Relaxed structures from a DFT study of an O vacancy holding one H in amorphous Ga-Zn oxide (Ga:Zn = 1:5)

They can include metastable forms and reference structures, such as a clean host or a free molecule. Learned potentials proposed many of the starting structures, and made any amorphous part.

A periodic cell (Ga12HO77Zn60, charge +1), relaxed in r2SCAN:
150
Lattice="12.2873 0 0 0 12.2873 0 0 0 12.2873" pbc="T T T"
Zn 11.463 5.631 0.026
O 7.126 8.571 0.006
Zn 11.43 0.698 0.343
O 9.86 7.002 0.306
Zn 2.25 12.116 0.329
O 0.991 6.285 0.447
O 4.975 10.975 0.574
Zn 3.741 9.643 0.697
O 8.736 2.231 0.806
O 3.571 1.182 0.911
Zn 8.76 5.55 1.11
O 4.177 6.09 1.059
O -0.001 8.859 1.178
O 1.681 3.479 1.264
Zn 2.441 5.228 1.313
O 7.752 11.494 1.285
Zn 9.283 10.255 1.365
O 10.694 11.518 1.376
O 10.531 4.66 1.553
Zn 5.547 4.747 1.714
Zn 1.427 7.635 1.784
Zn 10.723 7.839 1.831
O 7.13 6.046 1.944
Zn 7.198 8.045 1.918
O 3.018 8.626 2.036
Zn 4.567 12.163 2.003
O 11.792 1.58 2.124
Zn 12.205 10.535 2.115
O 1.69 11.427 2.107
Zn 12.134 3.486 2.165
Zn 2.903 2.383 2.292
O 9.02 8.732 2.544
Zn 4.316 7.271 2.683
Zn 8.609 2.689 2.767
O 5.879 0.981 2.914
O 4.315 3.596 2.942
O 5.69 8.675 2.905
Ga 7.381 12.223 2.925
Zn 10.444 0.321 3.048
O 2.321 6.239 3.132
Zn 0.84 0.539 3.226
Zn 2.494 10.049 3.279
O 6.984 3.626 3.376
O 8.746 0.889 3.584
O 11.131 7.02 3.577
Zn 10.446 5.133 3.671
O 4.064 11.148 3.747
Ga 5.586 2.547 3.846
O 0.172 4.416 3.848
O 11.806 11.454 3.844
Zn 6.988 5.54 3.888
O 2.243 1.615 3.986
O 9.957 3.316 4.006
Zn 3.481 4.974 4.114
Zn 0.65 6.312 4.132
Ga 5.385 9.907 4.193
O 5.094 6.107 4.28
Zn 9.447 7.949 4.296
O 7.027 10.894 4.264
O 1.495 8.999 4.531
O 8.67 6.137 4.62
Zn 1.103 3.058 4.837
Zn 3.193 0.252 5.091
H 7.155 11.383 5.1
Zn 0.385 10.364 5.219
O 4.93 2.065 5.536
Ga 10.24 2.442 5.543
O 2.647 4.095 5.635
O 5.35 8.989 5.806
Zn 4.908 6.992 5.986
O 1.232 12.08 5.975
O 12.046 2.277 6.057
O 0.726 6.54 6.093
O 9.972 0.67 6.187
Zn 1.997 8.184 6.199
O 9.046 8.613 6.152
Zn 8.353 6.239 6.496
O 8.756 2.913 6.615
Zn 7.164 8.666 6.569
O 4.222 11.619 6.574
Ga 11.751 0.19 6.677
Ga 3.798 3.02 6.662
O 11.468 10.589 6.713
Zn 5.743 0.587 6.771
Ga 8.175 1.036 6.826
Zn 11.403 6.45 6.93
Zn 2.014 5.353 7.035
O 6.582 6.715 7.069
O 3.277 6.905 7.074
Ga 10.193 9.479 7.344
Zn 2.35 11.441 7.41
O 2.681 1.847 7.518
Zn 4.774 9.986 7.503
O 9.832 5.649 7.607
O 1.971 9.523 7.579
Zn 0.822 2.404 7.759
O 4.329 4.203 7.961
Ga 9.078 3.932 8.112
O 11.229 8.092 8.07
O 6.712 9.608 8.188
Zn 5.875 5.247 8.301
O 12.003 0.829 8.472
O 1.169 4.215 8.466
O 8.318 0.843 8.743
O 5.352 0.971 8.682
Zn 0.477 9.16 8.723
O 9.624 10.398 8.836
O 7.507 4.371 8.861
Zn 3.221 7.434 8.988
Zn 7.824 10.901 8.964
O 10.376 3.191 9.118
Zn 3.511 1.21 9.212
O 4.381 8.997 9.187
Zn 10.205 1.302 9.339
O 2.532 11.81 9.311
Zn 2.996 4.117 9.431
Zn 10.313 6.915 9.375
Zn 6.211 8.153 9.409
Zn 11.894 4.21 9.713
Ga 6.732 0.863 9.819
O 8.559 7.406 9.925
Zn 0.727 12.206 9.918
O 5.892 6.384 10.047
Zn 3.001 10.043 10.02
O 1.611 8.313 10.121
O 3.071 5.884 10.249
O 12.125 10.428 10.229
Zn 7.725 5.638 10.322
O 11.71 6.062 10.333
Ga 10.344 10.816 10.5
O 3.036 2.573 10.613
O 7.296 11.535 10.691
Zn 1.309 6.53 10.821
O 10.101 0.316 11.057
O 6.465 1.646 11.428
Zn 4.678 5.777 11.468
O 11.879 3.533 11.573
Ga 8.771 8.141 11.595
O 0.815 0.765 11.662
O 8.597 4.596 11.672
Zn 0.695 9.339 11.679
Zn 1.376 2.65 11.791
O 9.659 9.72 11.761
O 2.37 10.339 11.813
Zn 4.561 2.28 11.902
Zn 7.257 3.284 12.005
Zn 8.301 0.521 12.165
O 5.451 4.015 12.191
Zn 6.626 10.447 12.177
Zn 10.107 3.296 12.251

A periodic cell (Ga12HO77Zn60, charge +1), relaxed in HSE06:
150
Lattice="12.2873 0 0 0 12.2873 0 0 0 12.2873" pbc="T T T"
Zn 11.469 5.636 0.024
O 7.133 8.584 0.001
Zn 11.435 0.685 0.34
O 9.865 7.012 0.31
Zn 2.256 12.114 0.33
O 0.992 6.294 0.447
O 4.981 10.954 0.613
Zn 3.731 9.634 0.685
O 8.731 2.24 0.803
O 3.579 1.178 0.912
Zn 8.756 5.565 1.093
O 4.174 6.087 1.06
O 0.007 8.859 1.188
O 1.692 3.476 1.261
Zn 2.429 5.235 1.321
O 7.756 11.508 1.287
Zn 9.277 10.263 1.355
O 10.702 11.508 1.374
O 10.526 4.664 1.549
Zn 5.54 4.748 1.713
Zn 1.431 7.636 1.798
Zn 10.726 7.845 1.839
O 7.128 6.053 1.94
Zn 7.202 8.054 1.914
O 3.028 8.622 2.039
Zn 4.568 12.163 2.016
O 11.792 1.578 2.116
Zn 12.138 3.483 2.143
Zn 12.212 10.537 2.119
O 1.699 11.417 2.106
Zn 2.912 2.384 2.29
O 9.029 8.741 2.542
Zn 4.331 7.274 2.674
Zn 8.607 2.684 2.775
O 5.88 0.981 2.929
O 4.315 3.595 2.948
O 5.704 8.673 2.921
Ga 7.381 12.227 2.927
Zn 10.45 0.319 3.036
O 2.297 6.235 3.132
Zn 0.841 0.536 3.207
Zn 2.51 10.04 3.282
O 6.976 3.629 3.361
O 8.751 0.882 3.575
O 11.129 7.012 3.581
Zn 10.447 5.123 3.654
Ga 5.589 2.553 3.846
O 0.165 4.391 3.839
O 4.072 11.139 3.762
O 11.81 11.46 3.842
Zn 6.986 5.543 3.876
O 2.243 1.606 3.98
O 9.945 3.317 4.02
Zn 3.479 4.982 4.104
Zn 0.635 6.277 4.147
Ga 5.399 9.907 4.198
O 5.085 6.112 4.274
Zn 9.444 7.944 4.294
O 7.029 10.906 4.265
O 1.5 9.021 4.547
O 8.661 6.14 4.618
Zn 1.109 3.048 4.835
Zn 3.171 0.235 5.096
H 7.168 11.388 5.098
Zn 0.373 10.375 5.218
O 4.955 2.101 5.544
Ga 10.249 2.444 5.547
O 2.649 4.097 5.627
O 5.365 8.995 5.808
Zn 4.912 7.002 5.98
O 1.225 12.082 5.987
O 12.047 2.281 6.059
O 0.723 6.53 6.098
O 9.981 0.673 6.179
Zn 1.986 8.183 6.204
O 9.05 8.621 6.152
Zn 8.357 6.208 6.49
O 8.776 2.906 6.629
Zn 7.171 8.646 6.596
O 4.212 11.616 6.583
Ga 11.748 0.189 6.682
Ga 3.804 3.034 6.654
O 11.456 10.593 6.712
Zn 5.726 0.601 6.767
Ga 8.188 1.031 6.817
Zn 11.402 6.465 6.939
Zn 2.02 5.35 7.029
O 6.587 6.7 7.048
O 3.278 6.909 7.071
Ga 10.189 9.483 7.342
Zn 2.345 11.415 7.409
O 2.691 1.86 7.505
Zn 4.798 9.988 7.503
O 9.838 5.636 7.605
O 1.952 9.509 7.597
Zn 0.832 2.4 7.748
O 4.325 4.214 7.952
Ga 9.083 3.927 8.121
O 11.217 8.095 8.072
O 6.717 9.601 8.204
Zn 5.876 5.25 8.299
O 11.999 0.83 8.469
O 1.164 4.209 8.467
O 8.316 0.83 8.733
O 5.355 0.972 8.682
Zn 0.46 9.154 8.742
O 7.512 4.379 8.848
O 9.626 10.392 8.839
Zn 3.217 7.439 8.984
Zn 7.831 10.909 8.959
O 10.36 3.191 9.146
Zn 3.51 1.206 9.193
O 4.374 9.002 9.19
Zn 10.202 1.299 9.336
O 2.519 11.815 9.303
Zn 2.992 4.113 9.421
Zn 10.314 6.91 9.376
Zn 6.191 8.169 9.443
Zn 11.891 4.204 9.722
Ga 6.734 0.864 9.81
O 8.572 7.401 9.944
Zn 0.721 12.205 9.919
O 5.888 6.388 10.047
Zn 2.977 10.044 10
O 1.604 8.311 10.13
O 3.07 5.88 10.243
O 12.117 10.43 10.239
Zn 7.72 5.643 10.309
O 11.713 6.056 10.33
Ga 10.34 10.816 10.501
O 3.041 2.568 10.605
O 7.285 11.539 10.681
Zn 1.313 6.527 10.824
O 10.099 0.312 11.054
O 6.473 1.651 11.409
Zn 4.672 5.766 11.466
O 11.878 3.53 11.583
Ga 8.776 8.146 11.602
O 0.819 0.759 11.664
O 8.581 4.604 11.669
Zn 0.699 9.344 11.686
Zn 1.38 2.642 11.794
O 9.659 9.721 11.756
O 2.378 10.338 11.805
Zn 4.563 2.276 11.892
Zn 7.252 3.283 12.017
Zn 8.293 0.532 12.163
Zn 10.09 3.323 12.243
O 5.449 4.011 12.196
Zn 6.626 10.466 12.181

A periodic cell (Ga12HO77Zn60, charge +1), relaxed in r2SCAN:
150
Lattice="12.2873 0 0 0 12.2873 0 0 0 12.2873" pbc="T T T"
Zn 10.081 3.287 0.016
Zn 11.484 5.619 0.041
Zn 6.681 10.363 0.033
Zn 8.26 0.622 0.089
O 7.217 8.52 0.127
Zn 11.439 0.744 0.298
O 9.876 6.963 0.336
Zn 2.265 12.117 0.337
O 1.02 6.281 0.452
O 4.99 10.958 0.52
Zn 3.722 9.655 0.695
O 3.646 1.169 0.907
O 4.204 6.072 1.021
O 9.122 2.027 1.099
Zn 8.773 5.484 1.12
O 12.281 8.868 1.119
O 1.78 3.467 1.221
Zn 2.469 5.233 1.318
O 10.724 11.528 1.308
Zn 9.313 10.263 1.397
O 7.76 11.489 1.448
O 10.568 4.643 1.565
Zn 5.59 4.733 1.566
Zn 1.429 7.667 1.733
Zn 10.753 7.831 1.84
Zn 4.713 12.18 1.936
O 7.155 5.913 2.003
Zn 7.259 7.935 1.996
O 3.008 8.632 2.04
O 11.97 1.566 2.111
Zn 12.229 3.469 2.077
Zn 12.21 10.535 2.087
O 1.692 11.424 2.091
Zn 2.951 2.368 2.292
O 9.065 8.721 2.572
Zn 4.282 7.209 2.688
Zn 8.652 2.693 2.834
O 5.659 8.583 2.788
Zn 10.56 0.432 2.864
O 4.449 3.558 2.879
O 5.993 0.888 3.032
O 2.406 6.215 3.149
Ga 7.37 11.957 3.2
Zn 2.457 10.055 3.285
Zn 0.901 0.468 3.355
Zn 10.563 5.072 3.625
O 11.152 6.97 3.569
O 4.084 11.139 3.631
O 7.125 3.512 3.656
O 8.862 0.63 3.775
O 0.259 4.409 3.75
O 11.773 11.428 3.801
Ga 5.651 2.505 3.876
O 2.311 1.61 3.993
Zn 7.018 5.454 3.976
O 10.003 3.293 4.059
Zn 3.563 4.907 4.12
Zn 0.706 6.307 4.115
Ga 5.333 9.826 4.056
O 5.136 6.046 4.325
Zn 9.472 7.891 4.302
O 6.973 10.665 4.428
O 1.407 9.031 4.509
H 9.143 0.528 4.73
Zn 1.105 3.057 4.83
O 8.612 6.196 4.752
Zn 3.553 0.35 4.913
Zn 0.331 10.418 5.265
O 4.857 1.995 5.511
O 2.662 4.078 5.641
Ga 10.262 2.674 5.721
O 5.198 8.946 5.683
Zn 4.936 6.993 6.003
Zn 7.226 9.554 6.037
O 0.959 12.226 5.998
O 0.628 6.511 6.081
O 9.893 0.831 6.172
O 12.033 2.63 6.165
Zn 1.952 8.186 6.155
O 8.963 8.625 6.169
O 4.19 11.678 6.52
Zn 8.216 6.629 6.589
Ga 3.75 2.963 6.679
O 8.73 3.084 6.726
O 11.275 10.597 6.688
Ga 11.565 0.151 6.777
Zn 5.758 0.555 6.867
Zn 11.285 6.457 6.902
Ga 8.091 1.242 7.007
Zn 1.929 5.336 7.008
O 3.197 6.887 7.021
O 6.423 6.628 7.282
Zn 4.586 9.938 7.316
Zn 2.291 11.664 7.282
Ga 10.086 9.461 7.413
O 1.882 9.671 7.397
O 2.654 1.784 7.558
O 9.686 5.788 7.697
Zn 0.802 2.387 7.785
O 6.64 9.607 7.871
O 4.358 4.053 8.017
O 11.218 8.12 8.053
Ga 9.036 4.069 8.245
Zn 5.868 5.095 8.411
O 11.898 0.864 8.509
O 1.206 4.206 8.5
Zn 0.476 9.245 8.629
O 5.367 0.813 8.81
Zn 6.072 7.945 8.838
O 8.333 1.118 8.864
Zn 3.147 7.416 8.922
O 9.474 10.403 8.875
O 4.322 8.975 9.014
O 10.399 3.315 9.149
O 7.471 4.25 9.191
Zn 7.613 10.371 9.214
O 2.484 11.796 9.241
Zn 3.528 1.165 9.262
Zn 10.379 6.952 9.406
Zn 10.184 1.443 9.466
Zn 2.996 4.105 9.454
Zn 11.957 4.237 9.754
Ga 6.817 0.695 9.877
O 8.638 7.503 9.946
Zn 3.008 10.052 9.946
Zn 0.706 12.207 9.892
O 5.903 6.416 10.043
O 1.591 8.356 10.024
O 3.051 5.905 10.218
O 12.054 10.457 10.171
Zn 7.751 5.846 10.404
O 11.746 6.085 10.372
Ga 10.271 10.881 10.498
O 3.072 2.549 10.625
O 7.3 11.378 10.739
Zn 1.32 6.6 10.83
O 10.056 0.36 11.097
Zn 7.143 3.443 11.158
Zn 4.651 5.848 11.417
O 6.674 1.618 11.467
O 0.843 0.758 11.637
O 11.89 3.519 11.61
Zn 0.664 9.406 11.613
O 8.602 4.566 11.68
Ga 8.833 8.161 11.652
Zn 1.404 2.637 11.766
O 9.702 9.742 11.789
O 2.382 10.341 11.762
Zn 4.6 2.295 11.924
O 5.462 4.036 12.001

A periodic cell (Ga12HO77Zn60, charge +1), relaxed in HSE06:
150
Lattice="12.2873 0 0 0 12.2873 0 0 0 12.2873" pbc="T T T"
Zn 10.062 3.308 0.007
Zn 11.491 5.628 0.036
Zn 6.685 10.378 0.027
Zn 8.255 0.641 0.102
O 7.225 8.532 0.129
Zn 11.443 0.733 0.297
O 9.883 6.974 0.339
Zn 2.28 12.109 0.329
O 1.023 6.289 0.451
O 4.998 10.941 0.551
Zn 3.727 9.639 0.684
O 3.657 1.165 0.907
O 4.205 6.07 1.022
O 9.124 2.038 1.103
Zn 8.77 5.501 1.102
O 0.005 8.863 1.136
O 1.805 3.463 1.204
Zn 2.463 5.24 1.319
O 10.732 11.517 1.311
Zn 9.306 10.269 1.396
O 10.566 4.647 1.549
O 7.764 11.502 1.457
Zn 5.591 4.736 1.561
Zn 1.438 7.663 1.752
Zn 10.756 7.834 1.851
Zn 4.717 12.179 1.944
Zn 12.246 3.462 2.026
O 7.157 5.916 2
Zn 7.26 7.941 1.993
O 3.02 8.629 2.042
O 11.967 1.565 2.098
Zn 12.22 10.537 2.09
O 1.707 11.411 2.081
Zn 2.964 2.37 2.287
O 9.074 8.724 2.574
Zn 4.293 7.212 2.683
Zn 8.653 2.691 2.846
O 5.669 8.586 2.802
Zn 10.566 0.422 2.859
O 4.449 3.56 2.884
O 5.996 0.89 3.043
O 2.383 6.22 3.143
Ga 7.375 11.966 3.207
Zn 0.911 0.474 3.307
Zn 2.477 10.051 3.284
O 7.115 3.515 3.645
Zn 10.598 5.042 3.586
O 11.143 6.949 3.574
O 4.096 11.139 3.644
O 0.272 4.382 3.712
O 8.871 0.629 3.778
O 11.79 11.446 3.794
Ga 5.651 2.508 3.875
O 2.311 1.603 3.985
Zn 7.005 5.457 3.97
O 9.992 3.301 4.075
Zn 3.556 4.917 4.11
Zn 0.693 6.269 4.129
Ga 5.348 9.831 4.059
O 5.119 6.056 4.323
Zn 9.46 7.872 4.298
O 6.979 10.675 4.429
O 1.416 9.061 4.522
H 9.15 0.534 4.728
Zn 1.107 3.05 4.824
O 8.562 6.222 4.772
Zn 3.562 0.355 4.916
Zn 0.322 10.438 5.261
O 4.856 2.007 5.508
O 2.661 4.082 5.632
Ga 10.269 2.676 5.725
O 5.212 8.953 5.682
Zn 4.929 7.003 6.003
Zn 7.235 9.558 6.038
O 0.938 12.235 6.032
O 0.619 6.498 6.083
O 9.904 0.836 6.166
O 12.03 2.691 6.171
Zn 1.932 8.189 6.16
O 8.963 8.625 6.181
O 4.176 11.68 6.531
Zn 8.209 6.638 6.607
Ga 3.749 2.974 6.668
O 8.748 3.076 6.742
O 11.247 10.589 6.669
Ga 11.546 0.128 6.798
Zn 5.746 0.563 6.872
Zn 11.278 6.461 6.909
Ga 8.101 1.24 7.001
Zn 1.925 5.33 7.005
O 3.185 6.89 7.021
O 6.409 6.634 7.288
Zn 4.62 9.948 7.315
Zn 2.277 11.629 7.283
Ga 10.086 9.452 7.416
O 1.851 9.654 7.422
O 2.659 1.8 7.548
O 9.681 5.779 7.706
Zn 0.804 2.377 7.763
O 6.647 9.617 7.875
O 4.356 4.059 8.003
O 11.209 8.113 8.06
Ga 9.033 4.066 8.254
Zn 5.863 5.1 8.412
O 11.887 0.861 8.512
O 1.197 4.197 8.504
Zn 0.461 9.225 8.661
O 5.371 0.824 8.814
Zn 6.058 7.948 8.832
O 8.334 1.092 8.856
Zn 3.14 7.419 8.92
O 9.498 10.397 8.883
O 4.319 8.976 9.006
Zn 3.524 1.161 9.237
O 10.37 3.317 9.192
O 7.465 4.254 9.187
Zn 7.641 10.388 9.199
O 2.475 11.799 9.237
Zn 2.991 4.096 9.437
Zn 10.377 6.94 9.411
Zn 10.176 1.436 9.463
Zn 11.949 4.222 9.763
Ga 6.817 0.697 9.874
Zn 2.997 10.053 9.927
Zn 0.701 12.202 9.895
O 5.897 6.421 10.045
O 8.649 7.501 9.966
O 1.59 8.345 10.041
O 3.051 5.896 10.21
O 12.056 10.453 10.191
Zn 7.74 5.856 10.395
O 11.749 6.073 10.368
Ga 10.278 10.88 10.51
O 3.078 2.542 10.613
O 7.277 11.377 10.722
Zn 1.326 6.583 10.829
O 10.059 0.355 11.097
Zn 7.128 3.453 11.145
Zn 4.643 5.842 11.414
O 6.687 1.623 11.456
O 0.85 0.746 11.639
O 11.893 3.505 11.623
Zn 0.682 9.404 11.627
O 8.585 4.576 11.675
Ga 8.837 8.166 11.662
Zn 1.413 2.622 11.761
O 9.692 9.748 11.791
O 2.401 10.332 11.754
Zn 4.595 2.295 11.915
O 5.456 4.034 12.002

A periodic cell (Ga12HO77Zn60, charge +1), relaxed in r2SCAN:
150
Lattice="12.2873 0 0 0 12.2873 0 0 0 12.2873" pbc="T T T"
Zn 8.26 0.573 0.104
Zn 11.398 5.888 0.101
O 7.071 8.537 0.113
O 9.753 7.029 0.318
O 0.992 6.282 0.424
Zn 2.238 12.037 0.384
Zn 11.407 0.534 0.521
O 4.904 10.992 0.454
Zn 3.72 9.62 0.657
O 3.544 1.166 0.893
O 8.754 2.303 0.864
O 4.144 5.975 1.035
Zn 8.737 5.484 1.07
O 12.239 8.841 1.109
O 1.539 3.428 1.22
Zn 2.374 5.163 1.325
O 10.611 4.619 1.366
Zn 9.117 10.225 1.397
O 7.62 11.491 1.394
O 10.583 11.418 1.524
Zn 5.552 4.679 1.696
Zn 1.378 7.64 1.763
Zn 10.637 7.927 1.81
Zn 4.654 12.163 1.916
O 7.142 5.935 1.971
Zn 7.164 7.944 1.982
O 2.972 8.61 1.98
O 1.574 11.397 2.116
Zn 11.996 3.377 2.244
Zn 12.133 10.44 2.197
O 11.777 1.46 2.264
Zn 2.812 2.353 2.267
Zn 4.239 7.193 2.65
O 8.954 8.699 2.606
Zn 8.558 2.554 2.812
O 5.597 8.56 2.849
O 4.296 3.509 2.921
O 5.848 0.866 3.066
O 2.358 6.208 3.12
Zn 10.404 0.193 3.213
Zn 2.432 10.024 3.25
Ga 7.311 12.01 3.197
Zn 0.824 0.418 3.435
O 6.978 3.538 3.408
O 11.13 6.98 3.463
O 4.015 11.134 3.611
O 8.693 0.774 3.695
Zn 10.45 5.128 3.737
O 0.179 4.468 3.769
Ga 5.573 2.498 3.874
O 10.023 3.256 3.872
Zn 7.048 5.437 3.942
O 2.262 1.589 3.997
O 11.764 11.299 3.951
Zn 3.536 4.938 4.113
Zn 0.665 6.371 4.125
Ga 5.233 9.791 4.133
O 5.161 5.996 4.293
Zn 9.484 7.836 4.284
O 6.858 10.666 4.412
O 1.415 8.969 4.482
O 8.716 6.023 4.706
Zn 1.117 3.121 4.781
Zn 3.515 0.314 4.912
Zn 0.426 10.326 5.377
Ga 10.308 2.537 5.497
O 4.483 8.867 5.549
O 4.962 2.027 5.614
O 2.655 4.089 5.622
Zn 4.98 6.991 5.95
Zn 2.355 8.299 6.041
Zn 7.772 10.013 5.973
O 1.091 12.186 6
O 12.033 2.719 6.099
O 0.629 6.551 6.056
O 9.168 8.367 6.144
O 10.171 0.773 6.323
H 9.069 10.853 6.438
O 8.73 2.966 6.467
O 4.253 11.686 6.522
Zn 8.286 6.598 6.562
Ga 3.742 2.996 6.674
Ga 11.783 0.079 6.925
Zn 1.926 5.41 6.946
Zn 11.297 6.596 6.89
O 11.605 10.503 7.018
Zn 5.545 0.692 7.136
O 3.263 6.838 7.056
O 6.468 6.651 7.187
Zn 4.655 9.864 7.246
Zn 2.4 11.602 7.318
O 2.032 9.64 7.421
Ga 10.059 9.56 7.355
Ga 8.839 1.341 7.492
O 2.636 1.796 7.508
O 6.648 9.549 7.533
Zn 0.825 2.435 7.672
O 9.811 5.638 7.709
O 7.378 0.412 8.037
Ga 8.95 4.003 8.013
O 4.26 4.122 8.002
O 11.132 8.137 8.121
Zn 5.799 5.138 8.292
O 1.185 4.243 8.431
Zn 0.468 9.237 8.512
O 12.134 0.903 8.608
Zn 6.207 7.951 8.774
Zn 7.557 10.636 8.766
O 9.546 2.421 8.858
O 7.429 4.324 8.884
Zn 3.253 7.403 8.932
O 9.445 10.437 8.893
O 5.087 1.202 8.953
O 4.441 8.97 9.028
Zn 3.234 1.266 9.335
O 2.514 11.763 9.278
Zn 10.275 6.932 9.389
Zn 2.982 4.167 9.462
Zn 12.14 4.384 9.74
Ga 6.487 0.625 9.893
O 8.502 7.422 9.9
Zn 3.053 9.988 9.926
Zn 10.834 1.579 9.974
O 5.823 6.383 9.983
O 1.583 8.367 9.962
Zn 0.762 12.045 10.001
O 11.99 10.413 10.224
Zn 7.633 5.67 10.286
O 3.034 5.925 10.266
O 11.672 6.08 10.423
Ga 10.2 10.819 10.519
O 7.032 11.265 10.476
O 2.898 2.646 10.687
Zn 1.332 6.68 10.846
O 11.651 3.061 11.04
O 9.998 0.285 11.2
O 6.623 1.484 11.485
Zn 4.686 5.812 11.45
O 8.578 4.601 11.59
Ga 8.646 8.15 11.574
Zn 0.645 9.374 11.605
O 0.737 0.654 11.74
O 2.352 10.308 11.735
Zn 1.262 2.537 11.808
O 9.532 9.726 11.799
Zn 4.49 2.314 11.926
Zn 7.272 3.239 11.871
O 5.475 3.953 12.135
Zn 10.085 3.35 12.202
Zn 6.583 10.393 12.169

A periodic cell (Ga12HO77Zn60, charge +1), relaxed in HSE06:
150
Lattice="12.2873 0 0 0 12.2873 0 0 0 12.2873" pbc="T T T"
Zn 8.261 0.587 0.115
Zn 11.401 5.894 0.097
O 7.083 8.55 0.119
O 9.761 7.038 0.321
O 0.993 6.291 0.421
Zn 2.254 12.028 0.368
Zn 11.41 0.525 0.506
O 4.908 10.97 0.5
Zn 3.714 9.602 0.641
O 3.552 1.163 0.891
O 8.746 2.313 0.876
O 4.146 5.975 1.037
Zn 8.735 5.499 1.053
O 12.246 8.84 1.12
O 1.556 3.425 1.208
Zn 2.368 5.173 1.323
O 10.616 4.623 1.361
Zn 9.113 10.231 1.39
O 7.625 11.5 1.399
O 10.591 11.41 1.514
Zn 5.549 4.683 1.699
Zn 1.385 7.64 1.771
Zn 10.642 7.929 1.817
Zn 4.653 12.165 1.932
O 7.145 5.937 1.974
Zn 7.165 7.952 1.984
O 2.98 8.606 1.987
O 1.589 11.387 2.101
O 11.775 1.467 2.236
Zn 12.014 3.383 2.215
Zn 12.142 10.448 2.193
Zn 2.823 2.353 2.265
O 8.965 8.706 2.605
Zn 4.243 7.193 2.651
Zn 8.549 2.548 2.829
O 4.296 3.506 2.927
O 5.606 8.552 2.874
O 5.853 0.867 3.081
O 2.335 6.206 3.115
Zn 10.409 0.2 3.187
Zn 2.446 10.023 3.247
Ga 7.311 12.011 3.2
Zn 0.827 0.428 3.379
O 6.97 3.536 3.416
O 11.128 6.961 3.459
O 4.021 11.134 3.629
O 8.698 0.76 3.692
Zn 10.452 5.109 3.725
O 0.175 4.435 3.765
Ga 5.57 2.498 3.878
O 10.014 3.247 3.888
Zn 7.041 5.434 3.94
O 11.776 11.326 3.94
O 2.258 1.579 3.99
Zn 3.527 4.94 4.103
Zn 0.652 6.327 4.137
Ga 5.238 9.793 4.138
O 5.148 5.996 4.294
Zn 9.486 7.818 4.275
O 6.862 10.666 4.41
O 1.429 9.005 4.507
O 8.704 6.026 4.712
Zn 1.115 3.102 4.791
Zn 3.499 0.304 4.928
Zn 0.411 10.354 5.367
Ga 10.307 2.528 5.504
O 4.964 2.047 5.619
O 2.648 4.092 5.615
O 4.493 8.875 5.558
Zn 4.968 6.99 5.953
Zn 7.774 9.996 5.964
O 1.093 12.185 6.03
O 12.028 2.695 6.102
O 0.598 6.524 6.055
Zn 2.373 8.338 6.056
O 9.182 8.373 6.138
O 10.169 0.772 6.336
O 8.733 2.962 6.471
H 9.064 10.86 6.465
O 4.253 11.694 6.543
Zn 8.279 6.609 6.56
Ga 3.739 3.014 6.666
Ga 11.779 0.079 6.933
Zn 1.91 5.412 6.936
Zn 11.273 6.618 6.886
O 11.598 10.507 7.012
Zn 5.538 0.721 7.136
O 3.243 6.843 7.051
O 6.46 6.65 7.186
Zn 4.691 9.873 7.25
Zn 2.399 11.584 7.333
Ga 10.059 9.567 7.357
Ga 8.839 1.346 7.493
O 2.644 1.816 7.5
O 6.667 9.542 7.539
O 2.036 9.632 7.476
Zn 0.828 2.43 7.671
O 9.801 5.635 7.712
O 7.382 0.422 8.038
Ga 8.946 4.003 8.007
O 4.258 4.136 7.988
O 11.12 8.142 8.125
Zn 5.805 5.135 8.298
O 1.171 4.239 8.434
Zn 0.452 9.229 8.532
O 12.13 0.901 8.611
O 9.555 2.429 8.846
Zn 6.196 7.944 8.773
Zn 7.576 10.654 8.752
O 7.434 4.32 8.881
Zn 3.242 7.404 8.927
O 9.457 10.439 8.898
O 5.102 1.234 8.954
O 4.443 8.96 9.024
Zn 3.249 1.273 9.314
O 2.517 11.778 9.287
Zn 2.973 4.165 9.442
Zn 10.278 6.928 9.39
Zn 12.12 4.369 9.739
Ga 6.491 0.624 9.882
O 8.515 7.416 9.922
Zn 3.033 9.982 9.89
Zn 10.827 1.58 9.97
O 5.827 6.377 9.988
O 1.572 8.355 9.978
Zn 0.762 12.044 9.999
O 11.992 10.414 10.235
Zn 7.638 5.67 10.275
O 3.036 5.917 10.261
O 11.673 6.066 10.419
O 6.974 11.247 10.447
Ga 10.207 10.818 10.522
O 2.896 2.647 10.675
Zn 1.335 6.658 10.84
O 11.641 3.051 11.047
O 10.002 0.281 11.195
Zn 4.683 5.804 11.448
O 6.665 1.475 11.462
O 8.568 4.602 11.591
Ga 8.651 8.156 11.583
Zn 0.658 9.372 11.609
O 0.747 0.646 11.738
O 2.369 10.298 11.72
Zn 1.265 2.527 11.802
O 9.529 9.732 11.793
Zn 4.468 2.328 11.921
Zn 7.268 3.235 11.88
O 5.474 3.943 12.145
Zn 10.07 3.362 12.207
Zn 6.576 10.405 12.162
